Relaxed structures: Pnma Ca3AsN(100) on Imma Ca3GeO(121)

1 cell of Ca3AsN(100) on 1 of Ca3GeO(121), with [001] along [1-11]; the film is strained by −0.7% and −1.0% in the plane and +0.6% along its normal. The learned potential PET-MAD placed the film on the substrate, for up to three pairs of terminations. DFT then relaxed up to 6 Å on each side of the interface, with the rest of the substrate held and the rest of the film rigid, and the same atoms of each slab alone.

The interface (14 As, 84 Ca, 14 Ge, 14 N and 14 O atoms), relaxed in r2SCAN+rVV10:
140
Lattice="6.6461 0 0 -0.0313 9.4113 0 0 0 60.48" pbc="T T F"
Ca 2.297 4.643 7.392
Ca 4.377 9.365 7.391
Ca 6.579 6.981 8.537
Ca 0.107 2.274 8.616
O 0.316 4.644 8.584
O 6.353 9.334 8.578
Ge 3.337 2.275 8.743
Ge 3.364 6.976 8.765
Ca 4.92 4.598 10.016
Ca 1.767 9.238 10.014
Ca 1.558 4.779 10.5
Ca 5.13 9.374 10.506
Ca 3.22 2.295 11.826
Ge 0.037 2.292 11.922
O 3.377 4.636 11.947
Ge 0.017 7.008 11.927
O 3.302 9.364 11.948
Ca 3.469 7.001 12.016
Ca 5.152 4.454 13.433
Ca 1.525 9.361 13.431
Ca 4.88 0.153 13.719
Ca 1.83 4.657 13.721
Ca 6.513 7.014 15.092
Ge 3.346 2.315 15.242
O 0.019 4.662 15.238
Ge 3.339 7.008 15.233
O 0.004 9.367 15.238
Ca 0.172 2.309 15.383
Ca 4.855 4.667 16.754
Ca 1.804 9.17 16.756
Ca 1.533 4.869 17.042
Ca 5.129 9.373 17.044
Ca 3.197 2.319 18.415
Ge 0.023 2.313 18.556
O 3.334 4.673 18.561
Ge -0.002 7.032 18.565
O 3.318 9.378 18.561
Ca 3.471 7.026 18.706
Ca 5.134 4.476 20.079
Ca 1.507 9.383 20.077
Ca 4.863 0.175 20.365
Ca 1.813 4.679 20.367
Ca 6.495 7.036 21.738
Ge 3.328 2.337 21.888
O 0.002 4.684 21.884
Ge 3.321 7.03 21.879
O -0.014 9.389 21.884
Ca 0.154 2.331 22.029
Ca 4.837 4.689 23.4
Ca 1.787 9.192 23.403
Ca 1.515 4.891 23.688
Ca 5.111 9.395 23.69
Ca 3.159 2.343 25.087
Ge 0.011 2.338 25.198
O 3.317 4.706 25.192
Ge -0.011 7.059 25.215
O 3.319 9.392 25.187
Ca 3.472 7.048 25.304
Ca 5.11 4.52 26.716
Ca 1.595 9.335 26.803
Ca 4.943 0.189 26.901
Ca 1.787 4.775 26.991
Ge 3.311 2.348 28.449
Ca 6.448 7.06 28.427
O -0.001 0.005 28.509
Ca 0.209 2.357 28.54
O -0.008 4.708 28.513
Ge 3.305 7.075 28.506
Ca 4.774 4.572 30.004
Ca 4.896 0.154 30.116
Ca 1.644 9.244 30.22
Ca 1.554 4.891 30.332
As -0.004 2.359 31.719
N 3.354 0.009 31.844
Ca 3.086 2.365 31.809
N 3.331 4.722 31.843
Ca 3.565 7.07 31.804
As 0.016 7.091 31.86
Ca 5.195 4.527 33.305
Ca 5.161 0.213 33.36
Ca 1.804 9.256 33.65
Ca 1.875 4.886 33.703
As 3.349 2.37 35.083
Ca 6.411 7.074 35.131
N 0.017 0.019 35.176
Ca 0.264 2.37 35.225
N 0.008 4.722 35.169
As 3.307 7.088 35.263
Ca 4.81 0.184 36.65
Ca 4.795 4.559 36.65
Ca 1.47 4.891 37.048
Ca 1.456 9.264 37.047
As 0.003 2.372 38.441
N 3.346 0.019 38.531
N 3.329 4.724 38.532
Ca 3.553 7.077 38.501
Ca 3.106 2.371 38.561
As 0.01 7.076 38.622
Ca 5.203 0.184 40.015
Ca 5.189 4.558 40.015
Ca 1.865 4.889 40.413
Ca 1.849 9.264 40.411
As 3.348 2.369 41.806
N 0.022 0.018 41.895
Ca 0.245 2.371 41.926
N 0.007 4.725 41.897
Ca 6.413 7.077 41.866
As 3.311 7.079 41.987
Ca 4.81 0.184 43.379
Ca 4.795 4.559 43.379
Ca 1.47 4.891 43.778
Ca 1.456 9.264 43.776
As 0.003 2.372 45.17
Ca 3.553 7.077 45.231
N 3.346 0.019 45.26
Ca 3.106 2.371 45.29
N 3.329 4.724 45.261
As 0.01 7.076 45.351
Ca 5.203 0.184 46.744
Ca 5.189 4.558 46.744
Ca 1.865 4.889 47.143
Ca 1.849 9.264 47.141
As 3.327 2.369 48.479
N 0.035 0.026 48.597
Ca 0.234 2.372 48.607
N 0.02 4.718 48.598
Ca 6.461 7.077 48.615
As 3.27 7.078 48.692
Ca 4.758 0.151 50
Ca 4.742 4.596 49.999
Ca 1.427 4.823 50.569
Ca 1.417 9.337 50.565
As 6.548 2.371 51.724
As 6.473 7.079 51.796
N 3.483 0.05 51.971
N 3.467 4.696 51.971
Ca 3.24 7.078 51.952
Ca 3.007 2.372 52.054
Ca 5.379 0.054 53.114
Ca 5.362 4.689 53.114

The strained slab of Pnma Ca3AsN(100) alone (14 As, 42 Ca and 14 N atoms), relaxed in r2SCAN+rVV10:
70
Lattice="6.6461 0 0 -0.0313 9.4113 0 0 0 35.84" pbc="T T F"
Ca 1.264 4.757 6.7
Ca 1.247 9.399 6.7
N 3.178 4.757 7.827
Ca 3.641 7.081 7.756
N 3.161 9.404 7.826
Ca 3.414 2.374 7.863
As 0.176 2.373 7.993
As 0.112 7.078 8.067
Ca 5.246 0.113 9.254
Ca 5.233 4.633 9.251
Ca 1.924 4.856 9.807
Ca 1.908 9.303 9.806
As 3.405 2.374 11.096
N 0.021 0.015 11.197
Ca 0.204 2.375 11.202
N 0.005 4.735 11.197
Ca 6.439 7.08 11.207
As 3.35 7.083 11.31
Ca 4.816 0.189 12.674
Ca 4.801 4.563 12.674
Ca 1.477 4.895 13.073
Ca 1.463 9.268 13.071
As 0.01 2.376 14.465
Ca 3.559 7.081 14.526
N 3.352 0.023 14.555
Ca 3.113 2.375 14.585
N 3.336 4.728 14.556
As 0.016 7.08 14.646
Ca 5.209 0.188 16.039
Ca 5.195 4.562 16.039
Ca 1.871 4.894 16.438
Ca 1.856 9.268 16.436
As 3.355 2.373 17.83
N 0.028 0.022 17.919
N 0.014 4.729 17.921
Ca 6.42 7.081 17.89
Ca 0.252 2.375 17.95
As 3.317 7.083 18.011
Ca 4.816 0.189 19.404
Ca 4.801 4.563 19.404
Ca 1.477 4.895 19.802
Ca 1.463 9.268 19.801
As 0.01 2.376 21.194
N 3.352 0.023 21.285
Ca 3.113 2.375 21.315
N 3.336 4.728 21.285
Ca 3.559 7.081 21.255
As 0.016 7.08 21.376
Ca 5.209 0.188 22.768
Ca 5.195 4.562 22.768
Ca 1.871 4.894 23.167
Ca 1.856 9.268 23.165
As 3.334 2.373 24.503
N 0.042 0.03 24.621
Ca 0.24 2.376 24.631
N 0.026 4.723 24.622
Ca 6.467 7.082 24.639
As 3.277 7.082 24.716
Ca 4.765 0.155 26.024
Ca 4.748 4.6 26.024
Ca 1.433 4.827 26.593
Ca 1.423 9.341 26.589
As 6.554 2.375 27.748
As 6.48 7.083 27.82
N 3.49 0.054 27.995
N 3.473 4.7 27.996
Ca 3.246 7.082 27.976
Ca 3.013 2.376 28.078
Ca 5.386 0.058 29.139
Ca 5.369 4.693 29.139

The interface (14 As, 84 Ca, 14 Ge, 14 N and 14 O atoms), relaxed in r2SCAN+rVV10:
140
Lattice="6.6461 0 0 -0.0313 9.4113 0 0 0 60.48" pbc="T T F"
Ca 2.297 4.643 7.349
Ca 4.377 9.365 7.348
O 0.316 4.644 8.54
Ca 6.579 6.981 8.494
O 6.353 9.334 8.535
Ca 0.107 2.274 8.573
Ge 3.337 2.275 8.7
Ge 3.364 6.976 8.722
Ca 4.92 4.598 9.973
Ca 1.767 9.238 9.971
Ca 1.558 4.779 10.457
Ca 5.13 9.374 10.463
Ca 3.22 2.295 11.783
Ge 0.037 2.292 11.879
O 3.377 4.636 11.904
Ge 0.017 7.008 11.884
O 3.302 9.364 11.905
Ca 3.469 7.001 11.973
Ca 5.152 4.454 13.39
Ca 1.525 9.361 13.388
Ca 4.88 0.153 13.676
Ca 1.83 4.657 13.678
Ca 6.513 7.014 15.049
Ge 3.346 2.315 15.199
O 0.019 4.662 15.195
Ge 3.339 7.008 15.19
O 0.004 9.367 15.195
Ca 0.172 2.309 15.34
Ca 4.855 4.667 16.711
Ca 1.804 9.17 16.713
Ca 1.533 4.869 16.999
Ca 5.129 9.373 17.001
Ca 3.197 2.319 18.372
Ge 0.023 2.313 18.513
O 3.334 4.673 18.517
Ge -0.002 7.032 18.522
O 3.318 9.378 18.517
Ca 3.471 7.026 18.663
Ca 5.134 4.476 20.037
Ca 1.507 9.383 20.034
Ca 4.863 0.175 20.322
Ca 1.813 4.679 20.324
Ca 6.495 7.036 21.695
Ge 3.328 2.337 21.845
O 0.002 4.684 21.841
Ge 3.321 7.03 21.836
O -0.014 9.389 21.841
Ca 0.154 2.331 21.986
Ca 4.837 4.689 23.357
Ca 1.787 9.192 23.36
Ca 1.515 4.891 23.645
Ca 5.111 9.395 23.647
Ca 3.184 2.342 25.036
O 3.304 4.704 25.145
O 3.304 9.397 25.148
Ge -0.005 2.35 25.171
Ge -0.018 7.055 25.159
Ca 3.476 7.051 25.26
Ca 1.501 9.352 26.666
Ca 5.029 4.529 26.756
Ca 1.713 4.761 26.865
Ca 4.855 0.177 26.952
Ge 3.33 7.049 28.416
Ca 6.439 7.065 28.386
O 0.01 0.013 28.473
Ca 0.18 2.355 28.502
Ge 3.314 2.374 28.459
O 0.002 4.703 28.466
Ca 1.845 9.23 29.959
Ca 1.733 4.915 30.084
Ca 4.957 4.602 30.164
Ca 5.093 0.13 30.293
Ca 3.073 2.368 31.703
As -0.01 7.065 31.678
N 3.313 0.018 31.801
As 6.601 2.393 31.813
N 3.288 4.723 31.803
Ca 3.542 7.075 31.818
Ca 1.484 4.903 33.321
Ca 1.414 9.26 33.259
Ca 4.814 4.534 33.599
Ca 4.763 0.21 33.662
As 3.28 7.085 35.046
N 6.633 0.025 35.126
Ca 0.218 2.375 35.102
N 6.625 4.727 35.134
As 3.316 2.388 35.227
Ca 6.363 7.081 35.166
Ca 1.83 4.895 36.607
Ca 1.815 9.269 36.607
Ca 5.169 0.19 37.004
Ca 5.154 4.563 37.005
As 6.622 7.081 38.397
N 3.31 0.024 38.488
Ca 3.072 2.377 38.458
N 3.296 4.73 38.489
Ca 3.519 7.083 38.518
As 6.615 2.378 38.579
Ca 1.436 4.896 39.972
Ca 1.422 9.27 39.972
Ca 4.776 0.19 40.368
Ca 4.76 4.564 40.37
Ca 0.211 2.377 41.823
As 3.276 7.084 41.762
N 6.634 0.025 41.852
As 3.314 2.375 41.944
N 6.617 4.729 41.853
Ca 6.379 7.083 41.883
Ca 1.83 4.895 43.336
Ca 1.815 9.269 43.336
Ca 5.169 0.19 43.733
Ca 5.154 4.563 43.735
As 6.622 7.081 45.127
N 3.31 0.024 45.217
Ca 3.072 2.377 45.188
N 3.296 4.73 45.218
Ca 3.519 7.083 45.247
As 6.615 2.378 45.308
Ca 1.436 4.896 46.701
Ca 1.422 9.27 46.701
Ca 4.776 0.19 47.098
Ca 4.76 4.564 47.1
N 6.597 0.026 48.548
N 6.627 4.736 48.535
As 3.261 7.04 48.519
Ca 0.199 2.379 48.556
As 3.304 2.37 48.642
Ca 6.424 7.092 48.594
Ca 1.8 9.329 49.973
Ca 4.928 4.597 50.144
Ca 1.626 4.836 50.325
Ca 5.103 0.147 50.527
As 0.046 2.427 51.732
As -0.022 7.094 51.707
N 3.051 0.031 51.958
Ca 3.183 2.419 52.001
N 3.623 4.744 52.022
Ca 3.381 7.088 51.98
Ca 1.139 0.01 53.08
Ca 5.536 4.74 53.156

The strained slab of Pnma Ca3AsN(100) alone (14 As, 42 Ca and 14 N atoms), relaxed in r2SCAN+rVV10:
70
Lattice="6.6461 0 0 -0.0313 9.4113 0 0 0 35.84" pbc="T T F"
Ca 1.013 4.737 6.606
Ca 5.505 0.044 6.687
N 2.948 4.722 7.722
N 3.573 0.024 7.797
Ca 3.212 2.377 7.78
Ca 3.392 7.047 7.774
As 6.61 2.38 8.047
As 6.538 7.044 8.019
Ca 1.475 9.329 9.248
Ca 4.966 4.642 9.452
Ca 1.664 4.84 9.613
Ca 4.777 0.121 9.789
As 3.277 7.087 11.101
N 0.015 0.028 11.201
Ca 0.152 2.372 11.177
As 3.317 2.426 11.224
N 6.606 4.728 11.212
Ca 6.402 7.084 11.216
Ca 1.828 4.899 12.673
Ca 1.813 9.273 12.673
Ca 5.166 0.194 13.07
Ca 5.152 4.567 13.072
Ca 3.07 2.381 14.525
As 6.62 7.085 14.464
N 3.308 0.028 14.554
As 6.613 2.382 14.645
N 3.294 4.734 14.555
Ca 3.517 7.086 14.584
Ca 1.434 4.899 16.038
Ca 1.42 9.274 16.038
Ca 4.774 0.194 16.434
Ca 4.758 4.568 16.437
As 3.274 7.088 17.829
N 6.632 0.028 17.918
Ca 0.209 2.381 17.889
N 6.615 4.733 17.92
Ca 6.377 7.086 17.949
As 3.312 2.379 18.01
Ca 1.828 4.899 19.403
Ca 1.813 9.273 19.403
Ca 5.166 0.194 19.799
Ca 5.152 4.567 19.801
As 6.62 7.085 21.193
N 3.308 0.028 21.283
Ca 3.07 2.381 21.254
N 3.294 4.734 21.284
Ca 3.517 7.086 21.314
As 6.613 2.382 21.375
Ca 1.434 4.899 22.767
Ca 1.42 9.274 22.767
Ca 4.774 0.194 23.164
Ca 4.758 4.568 23.166
N 6.595 0.03 24.614
Ca 0.196 2.383 24.623
N 6.625 4.74 24.602
As 3.259 7.043 24.585
As 3.302 2.373 24.708
Ca 6.422 7.096 24.66
Ca 1.798 9.333 26.04
Ca 4.926 4.601 26.211
Ca 1.624 4.84 26.391
Ca 5.101 0.151 26.593
As 0.044 2.431 27.798
As -0.024 7.097 27.773
N 3.049 0.035 28.024
Ca 3.379 7.092 28.047
Ca 3.181 2.422 28.067
N 3.621 4.747 28.088
Ca 1.137 0.014 29.146
Ca 5.534 4.744 29.222

The interface (14 As, 84 Ca, 14 Ge, 14 N and 14 O atoms), relaxed in r2SCAN+rVV10:
140
Lattice="6.6461 0 0 -0.0313 9.4113 0 0 0 60.48" pbc="T T F"
Ca 4.326 4.63 7.317
Ca 2.362 9.367 7.323
Ca 6.579 7.018 8.426
Ca 0.116 2.31 8.537
O 6.334 4.663 8.487
O 0.344 9.347 8.493
Ge 3.347 2.308 8.744
Ge 3.367 7.012 8.753
Ca 1.698 4.777 10.127
Ca 4.995 9.402 10.135
Ca 5.053 4.633 10.346
Ca 1.639 9.182 10.341
Ca 3.207 2.303 11.818
Ge 0.026 2.267 11.891
O 3.351 4.644 11.938
Ge 0.028 6.973 11.899
O 3.327 9.364 11.941
Ca 3.479 7.009 12.028
Ca 5.152 4.454 13.423
Ca 1.525 9.361 13.42
Ca 4.88 0.153 13.708
Ca 1.83 4.657 13.711
Ca 6.513 7.014 15.082
Ge 3.346 2.315 15.231
O 0.019 4.662 15.227
Ge 3.339 7.008 15.222
O 0.004 9.367 15.227
Ca 0.172 2.309 15.372
Ca 4.855 4.667 16.743
Ca 1.804 9.17 16.746
Ca 1.533 4.869 17.031
Ca 5.129 9.373 17.034
Ca 3.197 2.319 18.405
Ge 0.023 2.313 18.545
O 3.334 4.673 18.55
O 3.318 9.378 18.55
Ge -0.002 7.032 18.554
Ca 3.471 7.026 18.695
Ca 5.134 4.476 20.069
Ca 1.507 9.383 20.066
Ca 4.863 0.175 20.354
Ca 1.813 4.679 20.357
Ca 6.495 7.036 21.728
Ge 3.328 2.337 21.877
O 0.002 4.684 21.873
Ge 3.321 7.03 21.869
O -0.014 9.389 21.873
Ca 0.154 2.331 22.018
Ca 4.837 4.689 23.389
Ca 1.787 9.192 23.392
Ca 1.515 4.891 23.677
Ca 5.111 9.395 23.68
Ca 3.158 2.343 25.07
Ge 0.012 2.338 25.187
O 3.317 4.705 25.183
Ge -0.011 7.06 25.206
O 3.32 9.393 25.178
Ca 3.469 7.047 25.3
Ca 5.11 4.513 26.704
Ca 1.601 9.344 26.797
Ca 4.949 0.195 26.885
Ca 1.789 4.763 26.98
Ge 3.312 2.347 28.443
Ca 6.452 7.059 28.4
O 6.644 0.005 28.5
Ca 0.202 2.357 28.545
O -0.009 4.708 28.504
Ge 3.302 7.076 28.497
Ca 4.77 4.589 29.992
Ca 4.888 0.132 30.099
Ca 1.635 9.236 30.213
Ca 1.55 4.899 30.32
As -0.005 2.359 31.715
N 3.349 0.008 31.835
Ca 3.089 2.364 31.782
N 3.325 4.721 31.834
Ca 3.552 7.069 31.814
As 0.008 7.091 31.851
Ca 5.159 0.212 33.344
Ca 5.186 4.525 33.295
Ca 1.8 9.269 33.64
Ca 1.865 4.872 33.689
As 3.341 2.369 35.074
Ca 6.409 7.074 35.119
N 0.011 0.019 35.166
Ca 0.253 2.369 35.216
N 0.001 4.721 35.16
As 3.299 7.085 35.248
Ca 4.803 0.184 36.637
Ca 4.788 4.558 36.637
Ca 1.464 4.89 37.035
Ca 1.45 9.263 37.034
As -0.004 2.372 38.428
N 3.339 0.018 38.518
Ca 3.099 2.371 38.548
N 3.322 4.723 38.519
Ca 3.546 7.076 38.488
As 0.003 7.075 38.609
Ca 5.196 0.183 40.002
Ca 5.182 4.557 40.002
Ca 1.858 4.889 40.401
Ca 1.843 9.263 40.398
As 3.342 2.369 41.793
N 0.015 0.017 41.882
Ca 0.239 2.371 41.913
N 0.001 4.724 41.884
Ca 6.407 7.076 41.853
As 3.304 7.078 41.974
Ca 4.803 0.184 43.367
Ca 4.788 4.558 43.366
Ca 1.464 4.89 43.765
Ca 1.45 9.263 43.763
N 3.339 0.018 45.247
As -0.004 2.372 45.157
N 3.322 4.723 45.248
Ca 3.546 7.076 45.218
Ca 3.099 2.371 45.277
As 0.003 7.075 45.339
Ca 5.196 0.183 46.731
Ca 5.182 4.557 46.731
Ca 1.858 4.889 47.13
Ca 1.843 9.263 47.128
As 3.357 2.414 48.549
N 0.053 0.016 48.578
Ca 0.194 2.361 48.624
N -0.009 4.717 48.565
Ca 6.42 7.074 48.586
As 3.314 7.083 48.672
Ca 4.818 0.124 50.003
Ca 1.69 4.856 50.175
Ca 4.992 4.617 50.355
Ca 1.515 9.306 50.557
As -0.006 2.36 51.737
As 6.572 7.026 51.762
N 3.599 0.011 51.988
Ca 3.237 2.365 52.01
Ca 3.435 7.034 52.031
N 2.995 4.71 52.052
Ca 5.511 0.032 53.11
Ca 1.082 4.713 53.186
